Relaxed structures: Pm-3m PrHg(110) on P4/mbm Ta3B2(100)

6 cells of PrHg(110) on 6 of Ta3B2(100), with [1-11] along [001]; the film is strained by −1.0% and −1.2% in the plane and +1.4% along its normal. The learned potential PET-MAD placed the film on the substrate, for up to three pairs of terminations. DFT then relaxed up to 6 Å on each side of the interface, with the rest of the substrate held and the rest of the film rigid, and the same atoms of each slab alone.

The interface (48 B, 30 Hg, 30 Pr and 72 Ta atoms), relaxed in r2SCAN+rVV10:
180
Lattice="6.5604 0 0 0 18.5073 0 0 0 38.4" pbc="T T F"
Ta 1.638 0.912 6.93
Ta 4.919 0.912 6.93
Ta 1.638 7.081 6.93
Ta 4.919 7.081 6.93
Ta 1.638 13.25 6.93
Ta 4.919 13.25 6.93
B 3.279 5.575 7.404
B 6.559 5.575 7.404
B 3.279 11.744 7.404
B 6.559 11.744 7.404
B 3.279 17.913 7.404
B 6.559 17.913 7.404
Ta 3.279 3.094 7.718
Ta 6.56 3.094 7.718
Ta 3.279 9.263 7.718
Ta 6.56 9.263 7.718
Ta 3.279 15.432 7.718
Ta 6.56 15.432 7.718
B 3.278 0.746 8.598
B 6.558 0.746 8.598
B 3.278 6.915 8.598
B 6.558 6.915 8.598
B 3.278 13.084 8.598
B 6.558 13.084 8.598
Ta 1.64 5.08 8.995
Ta 4.92 5.08 8.995
Ta 1.64 11.249 8.995
Ta 4.92 11.249 8.995
Ta 1.64 17.419 8.995
Ta 4.92 17.419 8.995
Ta 1.64 2.004 9.834
Ta 4.92 2.004 9.834
Ta 1.64 8.174 9.834
Ta 4.92 8.174 9.834
Ta 1.64 14.343 9.834
Ta 4.92 14.343 9.834
B 3.279 3.754 10.268
B 6.56 3.754 10.268
B 3.279 9.923 10.268
B 6.56 9.923 10.268
B 3.279 16.092 10.268
B 6.56 16.092 10.268
Ta 0 0.01 10.957
Ta 3.28 0.01 10.957
Ta 0 6.179 10.957
Ta 3.28 6.179 10.957
Ta 0 12.348 10.957
Ta 3.28 12.348 10.957
B 0 2.416 11.6
B 3.28 2.416 11.6
B 0 8.585 11.6
B 3.28 8.585 11.6
B 0 14.754 11.6
B 3.28 14.754 11.6
Ta 1.64 4.179 12.034
Ta 4.92 4.179 12.034
Ta 1.64 10.348 12.034
Ta 4.92 10.348 12.034
Ta 1.64 16.517 12.034
Ta 4.92 16.517 12.034
Ta 1.64 1.094 12.93
Ta 4.92 1.094 12.93
Ta 1.64 7.263 12.93
Ta 4.92 7.263 12.93
Ta 1.64 13.433 12.93
Ta 4.92 13.433 12.93
B 3.278 5.503 13.37
B 6.558 5.503 13.369
B 0 11.671 13.373
B 3.28 11.671 13.373
B 0.002 17.84 13.37
B 3.282 17.84 13.369
Ta 3.28 3.092 14.013
Ta 6.557 3.093 14.012
Ta 3.278 9.261 14.02
Ta 6.559 9.261 14.019
Ta 0.005 15.429 14.017
Ta 3.284 15.429 14.015
B 0.001 0.655 14.704
B 3.282 0.652 14.702
B 3.276 6.826 14.707
B 6.555 6.825 14.706
B 0.002 12.991 14.707
B 3.282 12.993 14.708
Ta 1.634 5.094 15.127
Ta 4.915 5.096 15.128
Ta 1.64 11.262 15.136
Ta 4.921 11.262 15.134
Ta 1.646 17.433 15.128
Ta 4.926 17.429 15.129
Ta 1.639 1.969 15.982
Ta 4.917 1.974 15.986
Ta 1.634 8.144 15.999
Ta 4.913 8.14 15.997
Ta 1.646 14.31 15.991
Ta 4.93 14.311 15.993
B 3.269 3.788 16.389
B 6.553 3.783 16.383
B 3.277 9.956 16.402
B 6.555 9.956 16.404
B 0.014 16.126 16.397
B 3.295 16.12 16.387
Ta 0.002 0.013 17.202
Ta 3.297 0.017 17.202
Ta 3.255 6.18 17.207
Ta 6.558 6.188 17.203
Ta 3.289 12.355 17.211
Ta 6.558 12.355 17.215
B 3.27 2.458 17.63
B 6.558 2.452 17.627
B 3.264 8.625 17.646
B 0.008 14.797 17.639
B 3.304 14.795 17.639
B 6.558 8.628 17.653
Ta 4.913 4.128 18.038
Ta 1.611 4.1 18.056
Ta 1.64 10.3 18.067
Ta 4.913 10.271 18.078
Ta 1.677 16.448 18.058
Ta 4.929 16.46 18.061
Pr 1.638 1.388 19.626
Pr 4.876 7.59 19.613
Pr 1.656 13.811 19.626
Pr 4.939 1.56 19.671
Pr 4.937 13.801 19.714
Pr 1.614 7.675 19.756
Hg 6.5 4.894 20.304
Hg 6.553 11.079 20.316
Hg 3.412 17.302 20.31
Hg 3.153 4.723 20.358
Hg 3.279 10.968 20.429
Hg 0.071 17.102 20.383
Hg 2.128 0.323 22.731
Hg 4.301 3.023 22.727
Hg 0.29 6.618 22.744
Hg 6.31 15.218 22.709
Pr 1.072 3.417 22.774
Hg 2.176 9.091 22.802
Pr 5.321 9.573 22.753
Hg 4.449 12.716 22.767
Pr 2.888 15.627 22.816
Pr 5.39 0.01 22.935
Pr 1.306 12.277 22.936
Pr 3.74 6.222 22.998
Pr 3.211 1.712 25.593
Hg 6.491 1.712 25.593
Hg 2.117 4.796 25.593
Pr 5.397 4.796 25.593
Pr 1.024 7.881 25.593
Hg 4.304 7.881 25.593
Pr 3.211 10.965 25.593
Hg 6.491 10.965 25.593
Hg 2.117 14.05 25.593
Pr 5.397 14.05 25.593
Pr 1.024 17.134 25.593
Hg 4.304 17.134 25.593
Pr 5.402 0.161 28.321
Pr 1.028 3.246 28.321
Pr 3.215 6.33 28.321
Pr 5.402 9.415 28.321
Pr 1.028 12.499 28.321
Pr 3.215 15.584 28.321
Hg 2.134 0.172 28.643
Hg 4.321 3.256 28.643
Hg 6.507 6.341 28.643
Hg 2.134 9.425 28.643
Hg 4.321 12.51 28.643
Hg 6.507 15.594 28.643
Hg 6.505 1.705 31.056
Hg 2.131 4.79 31.056
Hg 4.318 7.875 31.056
Hg 6.505 10.959 31.056
Hg 2.131 14.044 31.056
Hg 4.318 17.128 31.056
Pr 3.224 1.707 31.346
Pr 5.411 4.791 31.346
Pr 1.037 7.876 31.346
Pr 3.224 10.96 31.346
Pr 5.411 14.045 31.346
Pr 1.037 17.13 31.346

The strained slab of Pm-3m PrHg(110) alone (30 Hg and 30 Pr atoms), relaxed in r2SCAN+rVV10:
60
Lattice="6.5604 0 0 0 18.5073 0 0 0 25.6" pbc="T T F"
Pr 3.192 1.632 7.277
Pr 5.363 4.727 7.274
Pr 1.007 7.802 7.277
Pr 3.177 10.896 7.279
Pr 5.378 13.971 7.28
Pr 0.988 17.064 7.278
Hg 6.47 1.646 7.458
Hg 2.086 4.715 7.456
Hg 4.284 7.814 7.458
Hg 6.459 10.884 7.456
Hg 2.095 13.983 7.457
Hg 4.272 17.054 7.457
Hg 2.094 0.095 9.87
Hg 4.279 3.179 9.872
Hg 6.465 6.263 9.868
Hg 2.091 9.347 9.876
Hg 4.279 12.432 9.873
Hg 6.465 15.517 9.878
Pr 5.373 0.095 10.103
Pr 0.997 3.18 10.107
Pr 3.185 6.263 10.103
Pr 5.371 9.348 10.107
Pr 0.998 12.432 10.102
Pr 3.183 15.518 10.106
Pr 3.179 1.64 12.763
Hg 6.46 1.64 12.763
Hg 2.086 4.725 12.763
Pr 5.366 4.725 12.763
Pr 0.993 7.81 12.763
Hg 4.273 7.81 12.763
Pr 3.179 10.894 12.763
Hg 6.46 10.894 12.763
Hg 2.086 13.979 12.763
Pr 5.366 13.979 12.763
Pr 0.993 17.063 12.763
Hg 4.273 17.063 12.763
Pr 5.37 0.09 15.49
Pr 0.997 3.175 15.49
Pr 3.184 6.259 15.49
Pr 5.37 9.344 15.49
Pr 0.997 12.428 15.49
Pr 3.184 15.513 15.49
Hg 2.103 0.101 15.812
Hg 4.289 3.185 15.812
Hg 6.476 6.27 15.812
Hg 2.103 9.354 15.812
Hg 4.289 12.439 15.812
Hg 6.476 15.523 15.812
Hg 6.473 1.634 18.226
Hg 2.1 4.719 18.226
Hg 4.287 7.803 18.226
Hg 6.473 10.888 18.226
Hg 2.1 13.973 18.226
Hg 4.287 17.057 18.226
Pr 3.193 1.636 18.516
Pr 5.379 4.72 18.516
Pr 1.006 7.805 18.516
Pr 3.193 10.889 18.516
Pr 5.379 13.974 18.516
Pr 1.006 17.058 18.516

The interface (48 B, 30 Hg, 30 Pr and 72 Ta atoms), relaxed in r2SCAN+rVV10:
180
Lattice="6.5604 0 0 0 18.5073 0 0 0 38.4" pbc="T T F"
B 3.277 2.486 6.703
B 6.557 2.486 6.703
B 3.277 8.655 6.703
B 6.557 8.655 6.703
B 3.277 14.824 6.703
B 6.557 14.824 6.703
Ta 1.637 4.103 6.904
Ta 4.917 4.103 6.904
Ta 1.637 10.272 6.904
Ta 4.917 10.272 6.904
Ta 1.637 16.441 6.904
Ta 4.917 16.441 6.904
Ta 1.638 1.071 7.666
Ta 4.918 1.071 7.666
Ta 1.638 7.24 7.666
Ta 4.918 7.24 7.666
Ta 1.638 13.409 7.666
Ta 4.918 13.409 7.666
B 3.278 5.458 8.178
B 6.559 5.458 8.178
B 3.278 11.627 8.178
B 6.559 11.627 8.178
B 3.278 17.796 8.178
B 6.559 17.796 8.178
Ta 0 3.09 8.876
Ta 3.28 3.09 8.876
Ta 0 9.259 8.876
Ta 3.28 9.259 8.876
Ta 0 15.428 8.876
Ta 3.28 15.428 8.876
B 3.279 0.67 9.45
B 6.559 0.67 9.45
B 3.279 6.84 9.45
B 6.559 6.84 9.45
B 3.279 13.009 9.45
B 6.559 13.009 9.45
Ta 1.639 5.093 9.934
Ta 4.92 5.093 9.934
Ta 1.639 11.262 9.934
Ta 4.92 11.262 9.934
Ta 1.639 17.431 9.934
Ta 4.92 17.431 9.934
Ta 1.639 1.975 10.812
Ta 4.92 1.975 10.812
Ta 1.639 8.144 10.812
Ta 4.92 8.144 10.812
Ta 1.639 14.313 10.812
Ta 4.92 14.313 10.812
B 0 3.758 11.256
B 3.28 3.758 11.256
B 0 9.927 11.256
B 3.28 9.927 11.256
B 0 16.096 11.256
B 3.28 16.096 11.256
Ta 0 0 11.909
Ta 3.28 0 11.909
Ta 0 6.169 11.909
Ta 3.28 6.169 11.909
Ta 0 12.338 11.909
Ta 3.28 12.338 11.909
B 0 2.415 12.579
B 3.28 2.415 12.579
B 0 8.584 12.579
B 3.28 8.584 12.579
B 0 14.753 12.579
B 3.28 14.753 12.579
Ta 1.642 4.173 13.008
Ta 4.923 4.172 13.007
Ta 1.638 10.344 13.005
Ta 4.918 10.347 13.006
Ta 1.642 16.515 13.013
Ta 4.921 16.514 13.012
Ta 1.645 1.082 13.895
Ta 4.926 1.086 13.898
Ta 1.641 7.245 13.889
Ta 4.922 7.25 13.878
Ta 1.638 13.425 13.893
Ta 4.918 13.425 13.888
B 0.008 5.485 14.323
B 3.279 5.486 14.324
B 3.274 11.662 14.32
B 6.556 11.663 14.321
B 0.006 17.83 14.333
B 3.284 17.83 14.332
Ta 0.021 3.064 15.008
Ta 3.277 3.061 15.01
Ta 0.01 9.233 14.994
Ta 3.262 9.234 14.993
Ta 3.287 15.403 15.012
Ta 6.555 15.404 15.013
B 0.025 0.674 15.697
B 3.273 0.674 15.693
B 0.015 6.831 15.668
B 3.273 6.83 15.672
B 3.288 13.01 15.684
B 6.541 13.01 15.685
Ta 1.649 5.095 16.088
Ta 4.927 5.087 16.105
Ta 1.627 11.271 16.082
Ta 4.908 11.261 16.085
Ta 1.649 17.425 16.115
Ta 4.927 17.444 16.096
Ta 4.916 8.136 16.832
Ta 4.937 1.95 16.904
Ta 1.636 14.274 16.913
Ta 1.66 1.978 16.987
Ta 1.638 8.115 16.963
Ta 4.922 14.302 16.957
B 0.003 3.836 17.3
B 3.314 3.845 17.298
B 3.293 10.006 17.275
B 6.509 10.015 17.275
B 0.041 16.186 17.304
B 3.252 16.171 17.311
Ta 0.055 0.007 18.134
Ta 3.355 6.207 18.104
Ta 6.471 6.202 18.092
Ta 3.311 12.31 18.101
Ta 6.502 12.305 18.126
Ta 3.3 18.493 18.134
Hg 1.7 4.187 19.216
Hg 1.596 10.144 19.163
Hg 4.946 16.33 19.209
Pr 4.859 9.769 19.528
Pr 5.051 3.65 19.579
Pr 1.671 16.035 19.593
Hg 1.694 12.986 20.308
Hg 5.114 0.667 20.407
Pr 1.906 1.316 20.478
Hg 4.796 6.64 20.478
Pr 1.46 7.387 20.468
Pr 4.986 13.552 20.543
Pr 0.992 10.829 22.332
Pr 2.501 4.627 22.411
Pr 4.926 16.919 22.434
Hg 4.249 11.238 22.823
Hg 5.844 4.99 22.94
Hg 1.652 17.355 22.903
Pr 0.072 1.769 23.137
Pr 4.72 8.103 23.112
Pr 2.497 14.199 23.133
Hg 3.541 1.581 23.154
Hg 1.506 7.811 23.395
Hg 6 13.882 23.355
Pr 2.503 0.253 25.752
Hg 5.783 0.253 25.752
Hg 1.409 3.337 25.752
Pr 4.69 3.337 25.752
Pr 0.316 6.422 25.752
Hg 3.596 6.422 25.752
Pr 2.503 9.507 25.752
Hg 5.783 9.507 25.752
Hg 1.409 12.591 25.752
Pr 4.69 12.591 25.752
Pr 0.316 15.676 25.752
Hg 3.596 15.676 25.752
Pr 0.32 1.787 28.48
Pr 2.507 4.872 28.48
Pr 4.694 7.956 28.48
Pr 0.32 11.041 28.48
Pr 2.507 14.125 28.48
Pr 4.694 17.21 28.48
Hg 3.613 1.798 28.802
Hg 5.8 4.882 28.802
Hg 1.426 7.967 28.802
Hg 3.613 11.051 28.802
Hg 5.8 14.136 28.802
Hg 1.426 17.22 28.802
Hg 5.797 0.247 31.216
Hg 1.423 3.331 31.216
Hg 3.61 6.416 31.216
Hg 5.797 9.501 31.216
Hg 1.423 12.585 31.216
Hg 3.61 15.67 31.216
Pr 2.516 0.248 31.506
Pr 4.703 3.333 31.506
Pr 0.329 6.417 31.506
Pr 2.516 9.502 31.506
Pr 4.703 12.586 31.506
Pr 0.329 15.671 31.506

The interface (48 B, 30 Hg, 30 Pr and 72 Ta atoms), relaxed in r2SCAN+rVV10:
180
Lattice="6.5604 0 0 0 18.5073 0 0 0 38.4" pbc="T T F"
Ta 3.28 0.153 6.781
Ta 6.56 0.153 6.781
Ta 3.28 6.322 6.781
Ta 6.56 6.322 6.781
Ta 3.28 12.491 6.781
Ta 6.56 12.491 6.781
B 3.278 2.331 7.623
B 6.558 2.331 7.623
B 3.278 8.5 7.623
B 6.558 8.5 7.623
B 3.278 14.67 7.623
B 6.558 14.67 7.623
Ta 1.638 4.154 7.829
Ta 4.918 4.154 7.829
Ta 1.638 10.323 7.829
Ta 4.918 10.323 7.829
Ta 1.638 16.492 7.829
Ta 4.918 16.492 7.829
Ta 1.639 1.045 8.75
Ta 4.92 1.045 8.75
Ta 1.639 7.214 8.75
Ta 4.92 7.214 8.75
Ta 1.639 13.383 8.75
Ta 4.92 13.383 8.75
B 3.279 5.463 9.097
B 6.559 5.463 9.097
B 3.279 11.632 9.097
B 6.559 11.632 9.097
B 3.279 17.802 9.097
B 6.559 17.802 9.097
Ta 0 3.098 9.817
Ta 3.28 3.098 9.817
Ta 0 9.267 9.817
Ta 3.28 9.267 9.817
Ta 0 15.436 9.817
Ta 3.28 15.436 9.817
B 3.279 0.662 10.507
B 6.559 0.662 10.507
B 3.279 6.831 10.507
B 6.559 6.831 10.507
B 3.279 13 10.507
B 6.559 13 10.507
Ta 1.639 5.074 10.91
Ta 4.919 5.074 10.91
Ta 1.639 11.243 10.91
Ta 4.919 11.243 10.91
Ta 1.639 17.412 10.91
Ta 4.919 17.412 10.91
Ta 1.639 1.992 11.814
Ta 4.919 1.992 11.814
Ta 1.639 8.161 11.814
Ta 4.919 8.161 11.814
Ta 1.639 14.33 11.814
Ta 4.919 14.33 11.814
B 0 3.754 12.229
B 3.28 3.754 12.229
B 0 9.924 12.229
B 3.28 9.924 12.229
B 0 16.093 12.229
B 3.28 16.093 12.229
Ta 0 0 12.898
Ta 3.28 0 12.898
Ta 0 6.169 12.898
Ta 3.28 6.169 12.898
Ta 0 12.338 12.898
Ta 3.28 12.338 12.898
B 0.001 2.414 13.548
B 3.283 2.419 13.57
B 3.278 8.588 13.556
B 6.556 8.588 13.567
B 0 14.758 13.564
B 3.278 14.759 13.564
Ta 1.647 4.195 14.003
Ta 4.915 4.196 14.004
Ta 1.633 10.364 14.005
Ta 4.919 10.363 14.007
Ta 1.641 16.534 14.009
Ta 4.924 16.536 14.01
Ta 1.658 1.08 14.886
Ta 4.916 1.076 14.881
Ta 1.634 7.244 14.868
Ta 4.912 7.25 14.869
Ta 1.632 13.416 14.873
Ta 4.923 13.415 14.873
B 6.558 5.507 15.335
B 3.273 11.673 15.344
B 3.277 5.497 15.381
B 6.55 11.665 15.393
B 0.015 17.848 15.357
B 3.292 17.838 15.406
Ta 0.007 3.073 15.916
Ta 3.253 9.254 15.941
Ta 3.284 3.086 15.987
Ta 6.557 9.256 15.99
Ta 3.292 15.43 15.976
Ta 6.551 15.423 15.959
B 0.015 0.718 16.583
B 6.555 6.872 16.581
B 3.278 13.037 16.57
B 3.288 0.707 16.704
B 3.266 6.869 16.655
B 6.541 13.035 16.668
Ta 1.595 5.125 17.138
Ta 4.952 5.116 17.125
Ta 1.665 11.292 17.133
Ta 4.988 17.473 17.14
Ta 4.869 11.303 17.169
Ta 1.634 17.469 17.17
Ta 4.886 8.164 17.838
Ta 1.671 14.316 17.834
Ta 1.63 2.009 17.939
Ta 4.963 2.004 17.9
Ta 1.627 8.123 17.885
Ta 4.875 14.297 17.891
B 0.012 3.684 18.063
B 3.296 3.791 18.209
B 3.257 9.849 18.156
B 6.495 9.953 18.249
B 0.039 16.005 18.186
B 3.296 16.107 18.219
Hg 6.429 6.41 19.613
Hg 0.186 0.079 19.69
Hg 3.289 12.477 19.708
Pr 0.045 12.532 19.947
Pr 3.479 0.062 19.969
Pr 3.162 6.158 19.963
Hg 1.408 9.686 20.227
Hg 5.133 15.939 20.199
Pr 1.79 15.76 20.445
Hg 3.241 3.053 20.466
Pr 4.659 9.699 20.457
Pr 6.452 3.429 20.553
Pr 0.293 7.719 22.5
Pr 4.329 13.944 22.578
Hg 5.038 1.45 22.796
Pr 1.833 1.597 22.912
Pr 2.256 10.95 22.94
Pr 6.414 17.07 22.895
Pr 4.56 4.643 23.049
Hg 1.409 4.825 23.032
Hg 3.522 7.721 23.028
Hg 5.607 11.027 23.143
Hg 0.996 13.948 23.06
Hg 3.214 17.179 23.087
Hg 1.126 0.153 25.665
Pr 4.406 0.153 25.665
Pr 0.032 3.237 25.665
Hg 3.312 3.237 25.665
Pr 2.219 6.322 25.665
Hg 5.499 6.322 25.665
Hg 1.126 9.407 25.665
Pr 4.406 9.407 25.665
Pr 0.032 12.491 25.665
Hg 3.312 12.491 25.665
Pr 2.219 15.576 25.665
Hg 5.499 15.576 25.665
Pr 2.223 1.687 28.393
Pr 4.41 4.772 28.393
Pr 0.036 7.856 28.393
Pr 2.223 10.941 28.393
Pr 4.41 14.025 28.393
Pr 0.036 17.11 28.393
Hg 5.516 1.698 28.715
Hg 1.142 4.782 28.715
Hg 3.329 7.867 28.715
Hg 5.516 10.951 28.715
Hg 1.142 14.036 28.715
Hg 3.329 17.12 28.715
Hg 1.139 0.147 31.128
Hg 3.326 3.231 31.128
Hg 5.513 6.316 31.128
Hg 1.139 9.4 31.128
Hg 3.326 12.485 31.128
Hg 5.513 15.57 31.128
Pr 4.419 0.148 31.418
Pr 0.045 3.233 31.418
Pr 2.232 6.317 31.418
Pr 4.419 9.402 31.418
Pr 0.045 12.486 31.418
Pr 2.232 15.571 31.418
